Relaxed point defects in Nb5Ge3 (I4/mcm)

Each is one defect in a periodic cell, named by the atoms that it adds and removes. Nearby atoms may have rearranged, and its site needn't be the most stable one. Unless it was free, the lattice is the bulk crystal's, which may come from another functional.

One interstitial He atom (Ge6HeNb10), relaxed in r2SCAN with the lattice free:
17
Lattice="-0.0322 -0.032 5.2609 5.1842 -5.088 -7.8911 5.0205 5.0208 7.8297" pbc="T T T"
Nb 5.849 -2.899 -2.671
He 3.485 -1.649 -0.924
Ge 6.77 -1.762 -0.092
Nb 4.409 -3.016 0.034
Nb 2.117 -0.724 0.034
Ge 10.11 -0.138 1.24
Nb 5.094 -0.039 1.225
Ge 3.357 -1.776 2.144
Nb 7.853 -0.885 2.559
Nb 2.203 0.683 2.59
Ge 6.746 1.613 2.558
Nb 5.087 -0.046 3.845
Nb 7.859 0.681 5.208
Ge 3.339 1.604 5.169
Nb 5.814 2.725 5.208
Nb 4.216 2.687 7.82
Ge 4.931 4.913 11.761
